Relaxed structures from a DFT study of interstitial H near the interface of Al2O3 on Al0.25Ga0.75N(0001)

They can include metastable forms and reference structures, such as a clean host or a free molecule. Learned potentials proposed many of the starting structures, and made any amorphous part.

A periodic cell (Al71Ga56H5N75O79, charge +1), relaxed in r2SCAN:
286
Lattice="11.4785 0 0 -0.4415 11.47 0 -0.3357 -0.4538 23.5157" pbc="T T T"
N 3.489 0.885 0.013
N 5.575 3.174 0.043
N 8.718 2.397 0.148
N 2.527 3.993 0.12
N 10.944 4.793 0.107
N 7.837 5.491 0.065
N 0.797 10.085 0.063
N 0.352 1.682 0.191
N 4.709 6.285 0.2
N 6.917 8.589 0.183
N 3.947 9.323 0.247
N 6.531 0.161 0.313
N 1.737 7.07 0.266
N 10.03 7.837 0.319
N 9.105 10.919 0.323
Al 5.172 1.457 0.718
Ga 2.179 2.175 0.713
Ga 10.468 3.006 0.736
Ga 7.343 3.716 0.677
Ga 2.572 10.62 0.733
Ga 4.32 4.46 0.758
Ga 1.216 5.243 0.792
Ga 9.563 5.992 0.796
Ga 6.535 6.759 0.771
Al 3.487 7.568 0.833
Ga 0.348 8.33 0.808
Al 5.663 9.834 0.85
Ga 10.944 11.341 0.778
Al 8.276 0.719 0.871
Ga 8.659 9.09 0.887
N 5.166 1.389 2.67
N 2.145 2.159 2.701
N 10.509 2.966 2.7
N 7.392 3.723 2.685
N 4.308 4.486 2.724
N 6.517 6.795 2.732
N 3.393 7.556 2.727
N 5.656 9.89 2.743
N 2.55 10.66 2.71
N 10.941 11.363 2.737
N 8.234 0.681 2.756
N 1.235 5.296 2.753
N 9.604 6.006 2.758
N 0.381 8.272 2.769
N 8.718 9.089 2.81
Ga 0.797 10.066 3.245
Al 6.496 0.182 3.332
Al 3.445 0.93 3.323
Ga 0.353 1.699 3.337
Ga 8.726 2.475 3.346
Ga 5.634 3.192 3.311
Ga 2.544 3.969 3.333
Ga 7.823 5.497 3.347
Ga 4.749 6.277 3.343
Ga 3.872 9.356 3.336
Ga 10.945 4.743 3.367
Al 1.685 7.031 3.354
Ga 10.05 7.796 3.355
Ga 6.944 8.574 3.395
Ga 9.151 10.889 3.376
H 1.044 11.233 4.957
N 6.509 0.179 5.237
N 3.398 0.888 5.256
N 0.304 1.712 5.315
N 8.781 2.479 5.311
N 5.643 3.217 5.274
N 2.538 3.977 5.293
N 10.928 4.714 5.334
N 7.811 5.549 5.306
N 4.792 6.311 5.305
N 1.665 7.059 5.261
N 10.037 7.857 5.317
N 3.861 9.374 5.295
N 0.864 10.27 5.291
N 9.137 10.839 5.339
N 6.991 8.556 5.35
Ga 8.255 0.695 5.928
Ga 5.179 1.442 5.903
Al 10.498 2.972 5.946
Ga 7.413 3.738 5.916
Ga 4.319 4.506 5.889
Ga 1.222 5.25 5.949
Ga 9.597 6.021 5.917
Al 6.527 6.804 5.907
Ga 3.444 7.576 5.92
Al 8.719 9.087 5.933
Ga 5.653 9.864 5.918
Ga 11.25 -0.023 6.04
Ga 2.095 2.201 5.959
Ga 0.318 8.24 5.953
Al 2.663 10.627 5.981
N 4.27 4.498 7.829
N 6.535 6.811 7.794
N 8.754 9.105 7.826
N 2.58 10.609 7.847
N -0.071 -0.043 7.949
N 8.283 0.711 7.886
N 5.16 1.45 7.851
N 2.056 2.232 7.928
N 10.5 2.911 7.857
N 7.442 3.705 7.868
N 1.253 5.238 7.92
N 9.622 6.025 7.856
N 3.437 7.628 7.867
N 0.354 8.341 7.863
N 5.589 9.879 7.864
Ga 5.631 3.242 8.444
Ga 4.763 6.298 8.419
Ga 6.962 8.617 8.45
Ga 6.499 0.197 8.512
Ga 3.402 0.938 8.53
Al 8.749 2.455 8.47
Al 2.575 3.978 8.485
Ga 10.907 4.729 8.51
Ga 7.842 5.529 8.471
Ga 1.689 7.059 8.513
Ga 10.052 7.803 8.515
Al 3.87 9.374 8.494
Ga 9.172 10.885 8.534
Al 0.33 1.707 8.565
Ga 0.814 10.11 8.551
N 4.77 6.283 10.335
N 8.78 2.47 10.351
N 5.607 3.275 10.377
N 2.655 3.987 10.39
N 7.817 5.542 10.416
N 6.941 8.7 10.379
N 3.859 9.417 10.379
N 6.46 0.209 10.469
N 3.368 0.897 10.49
N 0.305 1.689 10.502
N 10.878 4.703 10.476
N 1.693 7.039 10.476
N 10.068 7.767 10.452
N 0.852 10.052 10.503
N 9.21 10.888 10.466
Ga 7.408 3.721 10.925
Ga 1.237 5.208 10.895
Ga 5.126 1.521 11.043
Al 4.386 4.567 10.992
Ga 6.505 6.866 10.968
Ga 3.498 7.599 10.986
Ga 8.747 9.109 11.017
Al 5.6 9.911 11.003
Ga 8.275 0.694 11.081
Ga 2.086 2.239 11.082
Al 10.458 2.938 11.057
Al 2.557 10.604 11.123
Ga -0.061 -0.177 11.2
Ga 9.543 6.014 11.181
Ga 0.342 8.264 11.158
H 8.301 0.694 12.613
O 4.75 4.77 12.747
O 1.171 5.001 12.72
O 6.604 7.342 12.73
O 5.343 9.906 12.739
O 7.341 3.369 12.754
O 3.875 7.475 12.784
O 9.073 8.955 12.831
O 4.735 2.032 12.854
O 10.408 2.983 12.876
O 2.594 10.784 12.913
O 1.872 2.436 12.993
O 9.011 6.106 13.007
O 0.24 7.878 13.048
O -0.24 10.726 12.993
Al 5.696 3.394 13.632
Al 8.161 7.641 13.568
Al 0.512 3.58 13.681
Al 5.326 8.289 13.707
Al 8.762 2.85 13.757
Al 3.993 6.028 13.81
Al 0.844 6.378 13.792
Al 4.171 10.735 13.841
Al 3.318 2.177 13.996
Al 10.578 9.189 13.963
Al 1.145 11.159 14.195
O 8.693 1.279 14.627
O -0.355 5.342 14.595
O 2.41 6.171 14.661
O 5.549 0.403 14.82
O 4.146 3.557 14.841
Al 9.342 5.699 14.8
O 6.97 8.559 14.761
O 5.108 6.771 14.922
O 4.245 9.303 14.87
O 3.1 0.694 14.997
O 9.613 7.596 14.988
O 0.441 0.803 15.064
O 6.692 2.914 15.087
O 9.035 3.949 15.061
O 0.751 9.648 15.122
O 9.477 10.192 15.124
Al 10.169 0.445 15.267
Al 7.049 1.088 15.443
O 0.872 3.355 15.409
O 7.532 5.852 15.518
Al 8.003 9.547 15.853
Al 6.515 7.231 16.017
Al 7.503 4.14 16.184
Al -0.109 4.742 16.338
Al 4.515 0.759 16.358
Al 2.357 6.357 16.43
O 7.269 11.015 16.42
Al 0.557 1.93 16.558
Al 4.35 3.873 16.586
Al 4.034 9.033 16.561
O 2.519 8.105 16.741
O 10.314 1.282 16.789
O 9.751 5.69 16.82
Al 0.994 9.117 16.776
O 0.737 6.153 16.876
Al 9.655 7.472 16.909
O 6.15 1.347 17.043
O 7.993 8.167 16.985
O 3.814 2.275 17.124
O 5.931 4.433 17.225
O 5.313 7.947 17.225
O 3.266 5.12 17.298
O 10.81 8.781 17.301
O 3.952 10.665 17.3
O -0.205 3.413 17.556
O 8.487 3.705 17.671
Al 7.158 0.298 17.942
O 1.518 1.329 17.998
Al 9.609 2.387 17.957
O 1.571 9.811 18.366
Al 9.077 5.249 18.559
O 8.483 1.113 18.661
Al 3.258 2.233 18.801
O 9.726 7.116 18.867
Al 5.065 7.579 18.944
Al 5.887 4.545 19.046
Al 10.274 9.21 18.973
Al 1.519 -0.082 19.103
O 5.898 10.708 19.093
O 2.103 3.592 19.217
Al 2.921 5.222 19.244
O 8.679 10.02 19.215
Al 4.083 10.572 19.215
O -0.634 10.924 19.182
Al 0.277 3.36 19.338
O 4.645 5.917 19.313
O 3.743 8.731 19.271
O 1.682 6.564 19.359
O 3.397 0.529 19.476
O 10.556 2.061 19.486
O 4.785 3.188 19.523
O 10.638 4.839 19.511
Al 1.944 8.367 19.523
Al 9.845 0.392 19.564
O 7.522 5.124 19.573
Al -0.182 6.575 19.694
Al 7.102 9.601 19.718
O 6.495 8.006 19.804
O 0.116 8.434 19.955
O 1.577 -0.345 21.023
O 6.701 1.979 21.22
O 0.54 3.516 21.223
O 3.031 5.04 21.177
O 3.982 10.53 21.194
O 9.289 0.524 21.293
O 2.043 8.584 21.347
O 3.402 2.203 21.433
Al 5.217 2.846 21.4
O 5.785 4.667 21.423
Al 3.18 0.377 21.538
O 8.921 3.761 21.47
Al 7.58 5.04 21.502
O 10.818 6.29 21.462
O 7.221 9.672 21.494
O 8.009 6.835 21.603
O 4.818 7.552 21.597
O 10.012 9.193 21.624
Al 0.466 9.513 21.615
Al 2.232 3.551 21.747
Al 10.583 4.462 21.693
Al 6.617 7.986 21.745
Al 8.323 2.031 21.76
Al 4.462 5.806 21.842
Al 3.668 8.917 21.892
Al 9.617 7.454 22.003
Al 8.734 10.39 22.016
H 0.013 1.213 22.684
H 6.223 -0.309 22.802
H 1.376 6.629 22.76

A periodic cell (Al71Ga56H5N75O79, charge +1), relaxed in r2SCAN:
286
Lattice="11.4785 0 0 -0.4415 11.47 0 -0.3357 -0.4538 23.5157" pbc="T T T"
N 3.497 0.888 0.005
N 5.581 3.175 0.039
N 8.725 2.397 0.148
N 2.533 3.991 0.117
N 10.95 4.791 0.107
N 7.844 5.491 0.063
N 0.808 10.084 0.06
N 0.357 1.676 0.2
N 4.717 6.284 0.197
N 6.928 8.588 0.18
N 3.96 9.32 0.238
N 6.54 0.163 0.311
N 1.746 7.066 0.256
N 10.037 7.838 0.316
N 9.118 10.92 0.332
Al 5.178 1.458 0.714
Ga 2.185 2.173 0.711
Ga 10.474 3.006 0.738
Ga 7.349 3.718 0.676
Ga 2.587 10.619 0.721
Ga 4.325 4.46 0.756
Ga 1.223 5.244 0.789
Ga 9.57 5.995 0.795
Ga 6.542 6.759 0.77
Al 3.493 7.567 0.827
Ga 0.358 8.326 0.808
Al 5.674 9.832 0.842
Ga 10.96 11.331 0.793
Al 8.284 0.721 0.871
Ga 8.669 9.088 0.889
N 5.169 1.392 2.665
N 2.145 2.157 2.701
N 10.513 2.964 2.704
N 7.395 3.726 2.685
N 4.311 4.484 2.723
N 1.241 5.291 2.748
N 6.522 6.797 2.731
N 3.4 7.553 2.72
N 5.674 9.89 2.733
N 2.586 10.662 2.684
N 8.241 0.684 2.758
N 9.609 6.012 2.756
N 0.396 8.27 2.754
N 8.73 9.092 2.814
N 10.965 11.349 2.762
Al 6.496 0.182 3.321
Al 3.444 0.925 3.318
Ga 0.359 1.69 3.331
Ga 8.729 2.48 3.343
Ga 5.636 3.192 3.308
Ga 2.546 3.966 3.333
Ga 7.829 5.501 3.347
Ga 4.753 6.276 3.34
Ga 3.892 9.351 3.324
Ga 0.855 10.063 3.264
Ga 10.95 4.75 3.361
Al 1.69 7.027 3.356
Ga 10.07 7.803 3.361
Ga 6.956 8.574 3.394
Ga 9.162 10.891 3.366
N 6.484 0.18 5.228
N 3.389 0.888 5.246
N 1.019 9.988 5.228
N 0.281 1.75 5.319
N 8.774 2.486 5.315
N 5.638 3.215 5.273
N 2.532 3.962 5.294
N 10.924 4.74 5.328
N 7.81 5.551 5.306
N 4.794 6.306 5.302
N 1.671 7.032 5.261
N 10.036 7.859 5.322
N 3.894 9.361 5.281
N 9.102 10.855 5.341
N 7.001 8.556 5.351
H 0.516 10.859 5.359
Ga 8.189 0.718 5.926
Ga 5.156 1.444 5.898
Al 10.475 3.035 5.948
Ga 7.399 3.75 5.917
Ga 4.312 4.505 5.885
Ga 1.227 5.255 5.947
Ga 9.594 6.045 5.915
Al 6.526 6.805 5.904
Ga 3.439 7.57 5.908
Ga 0.339 8.281 5.939
Al 8.726 9.081 5.94
Ga 5.658 9.855 5.914
Al 2.67 10.613 5.925
Ga 2.096 2.187 5.96
Ga 10.991 0.236 6.156
N 5.149 1.452 7.848
N 4.263 4.499 7.826
N 6.528 6.812 7.793
N 8.747 9.108 7.833
N 2.566 10.612 7.814
N 8.273 0.715 7.885
N 2.047 2.231 7.929
N 10.49 2.915 7.856
N 7.432 3.708 7.869
N 1.246 5.234 7.922
N 9.612 6.026 7.858
N 3.429 7.628 7.861
N 0.341 8.328 7.874
N 5.583 9.881 7.861
N -0.098 -0.022 7.971
Ga 5.621 3.244 8.444
Ga 4.754 6.301 8.415
Ga 6.482 0.198 8.513
Ga 3.39 0.929 8.521
Al 8.737 2.461 8.475
Al 2.57 3.979 8.484
Ga 10.902 4.74 8.514
Ga 7.834 5.532 8.473
Ga 1.68 7.06 8.508
Ga 10.051 7.801 8.518
Ga 6.952 8.616 8.45
Al 3.856 9.376 8.477
Ga 0.81 10.097 8.529
Al 0.33 1.73 8.593
Ga 9.139 10.874 8.566
N 4.763 6.285 10.332
N 8.772 2.471 10.355
N 5.599 3.277 10.376
N 2.649 3.988 10.39
N 7.809 5.544 10.418
N 6.931 8.703 10.379
N 3.848 9.421 10.367
N 6.45 0.212 10.467
N 3.359 0.898 10.484
N 0.298 1.696 10.515
N 10.871 4.705 10.479
N 1.687 7.041 10.476
N 10.056 7.77 10.458
N 0.84 10.06 10.488
N 9.195 10.891 10.485
Ga 7.4 3.725 10.926
Ga 1.233 5.21 10.895
Ga 5.116 1.523 11.04
Al 4.38 4.569 10.991
Ga 6.496 6.868 10.968
Ga 3.491 7.603 10.981
Ga 8.735 9.105 11.027
Al 5.588 9.913 10.999
Ga 8.258 0.7 11.091
Ga 2.085 2.242 11.087
Al 10.449 2.944 11.065
Al 2.546 10.606 11.116
Ga -0.067 -0.176 11.203
Ga 9.536 6.017 11.185
Ga 0.335 8.266 11.152
H 8.271 0.7 12.622
O 4.745 4.771 12.747
O 1.168 5.001 12.719
O 6.6 7.346 12.73
O 5.333 9.911 12.735
O 7.337 3.373 12.753
O 3.873 7.481 12.779
O 9.067 8.954 12.837
O 4.73 2.031 12.852
O 10.402 2.986 12.881
O 2.586 10.783 12.906
O 1.869 2.437 12.996
O 9.006 6.105 13.011
O 0.236 7.878 13.045
O -0.245 10.724 12.991
Al 5.692 3.394 13.633
Al 8.156 7.639 13.573
Al 0.508 3.584 13.683
Al 5.322 8.296 13.705
Al 8.755 2.853 13.763
Al 3.992 6.034 13.806
Al 0.843 6.38 13.79
Al 4.162 10.742 13.841
Al 3.316 2.175 13.997
Al 10.575 9.185 13.965
Al 1.143 11.154 14.192
O 8.696 1.279 14.627
O -0.354 5.34 14.593
O 2.41 6.173 14.657
O 5.553 0.404 14.819
O 4.15 3.551 14.841
Al 9.344 5.7 14.803
O 6.968 8.562 14.762
O 5.106 6.776 14.92
O 4.241 9.308 14.869
O 3.107 0.685 14.991
O 9.616 7.597 14.988
O 0.445 0.801 15.064
O 6.697 2.914 15.084
O 9.036 3.951 15.065
O 0.75 9.644 15.12
O 9.478 10.192 15.126
Al 10.172 0.445 15.268
Al 7.052 1.087 15.443
O 0.874 3.355 15.41
O 7.531 5.854 15.517
Al 8.003 9.548 15.855
Al 6.514 7.232 16.016
Al 7.504 4.141 16.185
Al -0.107 4.742 16.338
Al 4.521 0.758 16.359
Al 2.36 6.358 16.427
O 7.271 11.016 16.421
Al 0.559 1.93 16.559
Al 4.352 3.872 16.586
Al 4.035 9.034 16.561
O 2.521 8.105 16.739
O 10.316 1.283 16.789
O 9.753 5.691 16.818
Al 0.995 9.116 16.775
O 0.739 6.154 16.873
Al 9.656 7.474 16.912
O 6.154 1.35 17.043
O 7.994 8.167 16.984
O 3.816 2.273 17.122
O 5.934 4.432 17.223
O 5.315 7.949 17.224
O 3.269 5.12 17.294
O 10.812 8.782 17.301
O 3.958 10.666 17.301
O -0.202 3.414 17.556
O 8.49 3.705 17.671
Al 7.162 0.3 17.943
O 1.52 1.329 17.997
Al 9.612 2.388 17.958
O 1.574 9.811 18.363
Al 9.081 5.249 18.559
O 8.487 1.114 18.663
Al 3.264 2.234 18.802
O 9.73 7.116 18.866
Al 5.071 7.581 18.945
Al 5.892 4.545 19.045
Al 10.279 9.213 18.973
Al 1.524 -0.082 19.101
O 5.903 10.711 19.094
O 2.108 3.593 19.214
Al 2.925 5.223 19.242
O 8.684 10.023 19.211
Al 4.088 10.573 19.215
O -0.629 10.925 19.181
Al 0.282 3.361 19.338
O 4.651 5.918 19.309
O 3.747 8.731 19.27
O 1.687 6.564 19.356
O 3.402 0.529 19.474
O 10.561 2.062 19.486
O 4.792 3.187 19.519
O 10.643 4.84 19.507
Al 1.948 8.367 19.52
Al 9.85 0.392 19.565
O 7.527 5.125 19.571
Al -0.177 6.575 19.692
Al 7.109 9.605 19.721
O 6.502 8.01 19.802
O 0.121 8.433 19.953
O 1.584 -0.344 21.02
O 6.708 1.978 21.219
O 0.545 3.518 21.221
O 3.037 5.04 21.174
O 3.989 10.53 21.19
O 9.296 0.524 21.295
O 2.049 8.585 21.343
O 3.408 2.205 21.426
Al 5.224 2.845 21.398
O 5.792 4.666 21.418
Al 3.187 0.378 21.534
O 8.927 3.761 21.468
Al 7.586 5.04 21.501
O 10.823 6.289 21.459
O 7.232 9.673 21.496
O 8.017 6.834 21.599
O 4.827 7.549 21.591
O 10.019 9.194 21.622
Al 0.473 9.514 21.615
Al 2.239 3.551 21.745
Al 10.588 4.462 21.694
Al 6.626 7.986 21.744
Al 8.329 2.032 21.76
Al 4.47 5.804 21.84
Al 3.677 8.915 21.884
Al 9.624 7.455 22.001
Al 8.745 10.391 22.023
H 0.013 1.199 22.693
H 6.233 -0.305 22.8
H 1.385 6.624 22.75

A periodic cell (Al71Ga56H5N75O79, charge +1), relaxed in r2SCAN:
286
Lattice="11.4785 0 0 -0.4415 11.47 0 -0.3357 -0.4538 23.5157" pbc="T T T"
N 3.49 0.89 0.012
N 5.572 3.183 0.042
N 8.71 2.403 0.139
N 2.527 4.012 0.112
N 10.942 4.811 0.095
N 7.838 5.501 0.068
N 0.798 10.096 0.061
N 0.349 1.692 0.195
N 4.707 6.298 0.202
N 6.915 8.599 0.187
N 6.529 0.168 0.315
N 1.73 7.09 0.276
N 10.035 7.852 0.327
N 3.941 9.336 0.255
N 9.106 10.926 0.326
Al 5.171 1.465 0.719
Ga 2.19 2.192 0.687
Ga 10.454 3.03 0.7
Ga 7.339 3.727 0.675
Ga 4.32 4.473 0.757
Ga 1.213 5.262 0.785
Ga 9.564 6.009 0.798
Ga 6.534 6.769 0.774
Al 3.482 7.58 0.839
Ga 0.348 8.357 0.844
Ga 2.561 10.63 0.752
Ga 10.947 11.336 0.779
Al 8.275 0.725 0.868
Ga 8.659 9.096 0.893
Al 5.659 9.841 0.855
N 5.162 1.399 2.672
N 2.15 2.186 2.68
N 10.482 3.003 2.671
N 7.39 3.731 2.684
N 4.312 4.498 2.723
N 1.233 5.312 2.748
N 6.519 6.802 2.734
N 3.391 7.567 2.731
N 5.651 9.897 2.746
N 2.539 10.68 2.726
N 10.938 11.39 2.742
N 8.231 0.686 2.754
N 9.606 6.022 2.761
N 0.385 8.317 2.794
N 8.718 9.097 2.816
Ga 0.337 1.751 3.173
Al 6.492 0.185 3.332
Al 3.439 0.943 3.324
Ga 8.715 2.478 3.337
Ga 5.632 3.2 3.312
Ga 2.548 3.994 3.327
Ga 7.826 5.506 3.349
Ga 4.748 6.292 3.343
Ga 3.86 9.37 3.343
Ga 10.946 4.766 3.364
Al 1.678 7.053 3.365
Ga 10.059 7.811 3.376
Ga 6.941 8.582 3.397
Ga 0.797 10.12 3.382
Ga 9.15 10.896 3.376
H 0.994 0.904 4.985
N 6.513 0.175 5.237
N 3.386 0.912 5.257
N 0.39 1.683 5.265
N 8.806 2.454 5.302
N 5.652 3.212 5.277
N 2.564 4.01 5.288
N 10.945 4.671 5.33
N 7.817 5.536 5.308
N 4.798 6.324 5.304
N 1.663 7.04 5.268
N 10.033 7.827 5.333
N 3.825 9.396 5.299
N 0.803 10.147 5.349
N 9.134 10.815 5.341
N 6.974 8.554 5.352
Ga 8.264 0.673 5.932
Ga 5.184 1.429 5.902
Al 10.501 2.945 5.944
Ga 7.426 3.726 5.914
Ga 4.347 4.526 5.891
Ga 9.611 6.007 5.917
Al 6.532 6.799 5.907
Ga 3.43 7.585 5.916
Ga 0.346 8.309 5.938
Al 8.708 9.052 5.933
Ga 5.623 9.863 5.916
Al 2.547 10.636 5.939
Ga 2.216 2.279 6.013
Ga 1.228 5.265 5.954
Ga 10.841 11.22 6.074
N 10.518 2.88 7.836
N 4.279 4.493 7.83
N 6.541 6.8 7.794
N 8.756 9.09 7.828
N 2.565 10.607 7.834
N 8.286 0.697 7.886
N 5.161 1.442 7.851
N 2.069 2.234 7.944
N 7.452 3.689 7.865
N 1.26 5.222 7.924
N 9.629 5.999 7.857
N 3.436 7.621 7.867
N 0.351 8.313 7.885
N 5.586 9.871 7.863
N -0.068 -0.067 7.961
Ga 5.638 3.233 8.444
Ga 4.766 6.299 8.419
Ga 6.961 8.609 8.448
Ga 6.5 0.187 8.511
Ga 3.409 0.914 8.535
Al 8.757 2.438 8.466
Al 2.586 3.983 8.504
Ga 10.918 4.711 8.508
Ga 7.847 5.516 8.47
Ga 1.685 7.051 8.515
Ga 10.061 7.782 8.514
Al 3.86 9.373 8.479
Ga 9.168 10.868 8.543
Al 0.339 1.683 8.563
Ga 0.822 10.076 8.569
N 8.789 2.46 10.346
N 4.774 6.277 10.335
N 5.612 3.268 10.376
N 2.663 3.981 10.402
N 7.82 5.531 10.416
N 6.942 8.693 10.378
N 3.858 9.412 10.372
N 6.463 0.203 10.468
N 3.372 0.888 10.493
N 0.311 1.677 10.499
N 10.884 4.687 10.474
N 1.698 7.028 10.483
N 10.067 7.753 10.457
N 0.855 10.04 10.518
N 9.212 10.877 10.471
Ga 7.415 3.71 10.922
Ga 1.241 5.2 10.901
Ga 5.13 1.515 11.044
Al 4.395 4.562 10.995
Ga 6.51 6.858 10.968
Ga 3.501 7.594 10.984
Ga 8.748 9.095 11.019
Al 5.6 9.903 10.998
Ga 8.278 0.684 11.082
Ga 2.091 2.23 11.086
Al 10.465 2.925 11.058
Al 2.56 10.595 11.129
Ga -0.058 -0.188 11.205
Ga 9.546 6.002 11.181
Ga 0.343 8.249 11.161
H 8.302 0.693 12.613
O 4.759 4.768 12.749
O 1.17 4.995 12.725
O 6.61 7.337 12.73
O 5.346 9.9 12.735
O 7.346 3.361 12.752
O 3.882 7.473 12.783
O 9.077 8.952 12.833
O 4.736 2.031 12.853
O 10.412 2.975 12.877
O 2.6 10.783 12.919
O 1.872 2.429 12.995
O 9.015 6.099 13.009
O -0.239 10.727 12.999
O 0.242 7.874 13.054
Al 5.7 3.392 13.632
Al 8.167 7.637 13.57
Al 0.513 3.575 13.684
Al 5.332 8.284 13.705
Al 8.765 2.846 13.759
Al 3.998 6.026 13.81
Al 0.846 6.374 13.795
Al 4.179 10.729 13.839
Al 3.32 2.176 13.997
Al 10.582 9.188 13.965
Al 1.148 11.16 14.2
O 8.695 1.275 14.628
O -0.353 5.337 14.597
O 2.415 6.17 14.66
O 5.549 0.403 14.818
O 4.149 3.556 14.841
Al 9.345 5.695 14.802
O 6.974 8.557 14.76
O 5.112 6.768 14.923
O 4.252 9.3 14.871
O 3.098 0.699 15.004
O 9.617 7.593 14.989
O 0.443 0.802 15.07
O 6.694 2.913 15.087
O 9.037 3.945 15.064
O 0.754 9.648 15.125
O 9.479 10.19 15.128
Al 10.171 0.444 15.271
Al 7.049 1.086 15.442
O 0.875 3.355 15.413
O 7.535 5.85 15.519
Al 8.004 9.546 15.854
Al 6.518 7.23 16.018
Al 7.504 4.139 16.185
Al -0.105 4.744 16.34
Al 4.514 0.761 16.358
Al 2.361 6.36 16.428
O 7.268 11.013 16.42
Al 0.558 1.932 16.561
Al 4.35 3.875 16.586
Al 4.037 9.035 16.562
O 2.522 8.108 16.741
O 10.314 1.285 16.791
O 9.755 5.69 16.822
Al 0.997 9.117 16.778
O 0.74 6.158 16.872
Al 9.658 7.473 16.909
O 6.15 1.348 17.041
O 7.995 8.166 16.985
O 3.815 2.278 17.127
O 5.932 4.435 17.224
O 5.318 7.95 17.225
O 3.267 5.121 17.298
O 10.812 8.783 17.302
O 3.954 10.668 17.3
O -0.204 3.418 17.559
O 8.486 3.708 17.675
Al 7.158 0.299 17.941
O 1.518 1.336 18.004
Al 9.608 2.39 17.958
O 1.572 9.815 18.366
Al 9.077 5.253 18.561
O 8.482 1.115 18.66
Al 3.258 2.238 18.803
O 9.728 7.118 18.866
Al 5.068 7.586 18.945
Al 5.887 4.552 19.044
Al 10.276 9.216 18.972
Al 1.519 -0.078 19.104
O 5.898 10.711 19.093
O 2.103 3.598 19.221
Al 2.923 5.229 19.242
O 8.68 10.024 19.214
Al 4.084 10.576 19.215
O -0.634 10.929 19.179
Al 0.277 3.362 19.339
O 4.647 5.924 19.311
O 3.744 8.735 19.269
O 1.682 6.569 19.357
O 3.4 0.534 19.477
O 10.554 2.065 19.487
O 4.783 3.198 19.523
O 10.637 4.842 19.518
Al 1.946 8.372 19.524
Al 9.844 0.395 19.564
O 7.521 5.133 19.574
Al -0.181 6.583 19.695
Al 7.104 9.606 19.721
O 6.496 8.011 19.808
O 0.117 8.44 19.955
O 1.578 -0.338 21.022
O 6.694 1.983 21.214
O 0.537 3.52 21.223
O 3.032 5.051 21.174
O 3.983 10.535 21.195
O 9.287 0.53 21.292
O 2.043 8.59 21.348
O 3.4 2.21 21.432
Al 5.214 2.855 21.398
O 5.784 4.677 21.426
Al 3.182 0.382 21.536
O 8.917 3.767 21.468
Al 7.579 5.05 21.504
O 10.819 6.302 21.461
O 7.222 9.68 21.496
O 8.013 6.844 21.609
O 4.817 7.563 21.601
O 10.014 9.202 21.625
Al 0.467 9.52 21.618
Al 2.232 3.563 21.738
Al 10.58 4.474 21.679
Al 8.316 2.037 21.75
Al 4.461 5.817 21.845
Al 6.617 7.995 21.75
Al 3.666 8.926 21.9
Al 9.622 7.465 22.011
Al 8.735 10.397 22.018
H 0.008 1.212 22.688
H 6.218 -0.304 22.804
H 1.36 6.662 22.77
